Relaxed crystal structures

Li8Au2S5 (I4/m), relaxed in r2SCAN:
{"group": "I4/m", "cell": {"a": 9.016, "c": 6.172}, "sites": [["Au", "4c", 0, 0.5, 0], ["S", "2a", 0, 0, 0], ["S", "8h", 0.2299, 0.3832, 0], ["Li", "16i", 0.0861, 0.2103, 0.2369]]}

NaLi4AuO4 (C2/m), relaxed in r2SCAN:
{"group": "C2/m", "cell": {"a": 10.331, "b": 3.443, "c": 6.068, "beta": 109.98}, "sites": [["Au", "2a", 0, 0, 0], ["Na", "2d", 0, 0.5, 0.5], ["O", "4i", 0.1615, 0, 0.305], ["O", "4i", 0.1331, 0, 0.821], ["Li", "4i", 0.2833, 0, 0.1234], ["Li", "4i", 0.252, 0, 0.6373]]}

LiThON (R-3m), relaxed in r2SCAN:
{"group": "R-3m", "cell": {"a": 3.803, "c": 26.364}, "sites": [["Th", "6c", 0, 0, 0.3971], ["O", "6c", 0, 0, 0.3023], ["N", "6c", 0, 0, 0.11], ["Li", "6c", 0, 0, 0.1855]]}

LiThON (R-3m), relaxed in r2SCAN:
{"group": "R-3m", "cell": {"a": 3.884, "c": 25.56}, "sites": [["Th", "6c", 0, 0, 0.3919], ["N", "6c", 0, 0, 0.2976], ["O", "6c", 0, 0, 0.1179], ["Li", "6c", 0, 0, 0.1904]]}

LiThON (Pnma), relaxed in r2SCAN:
{"group": "Pnma", "cell": {"a": 11.76, "b": 3.665, "c": 5.449}, "sites": [["Th", "4c", 0.8648, 0.25, -0.0333], ["N", "4c", 0.0339, 0.25, 0.2202], ["O", "4c", 0.1996, 0.25, 0.7862], ["Li", "4c", 0.0635, 0.25, 0.583]]}

LiThON (P3m1), relaxed in r2SCAN:
{"group": "P3m1", "cell": {"a": 3.689, "c": 5.322}, "sites": [["Th", "1a", 0, 0, 0], ["N", "1b", "1/3", "2/3", 0.2148], ["O", "1c", "2/3", "1/3", 0.7985], ["Li", "1c", "2/3", "1/3", 0.4457]]}

Li2SrThO4 (Pmc21), relaxed in r2SCAN:
{"group": "Pmc2_1", "cell": {"a": 3.638, "b": 5.38, "c": 11.848}, "sites": [["Th", "2a", 0, 0.7071, 0.865], ["Sr", "2b", 0.5, 0.7813, 0.1457], ["O", "2a", 0, 0.9937, 0.0153], ["O", "2b", 0.5, 0.4988, 0.9617], ["O", "2a", 0, 0.5038, 0.2028], ["O", "2b", 0.5, 0.9427, 0.8103], ["Li", "2a", 0, 0.3212, 0.0699], ["Li", "2b", 0.5, 0.1471, 0.9414]]}
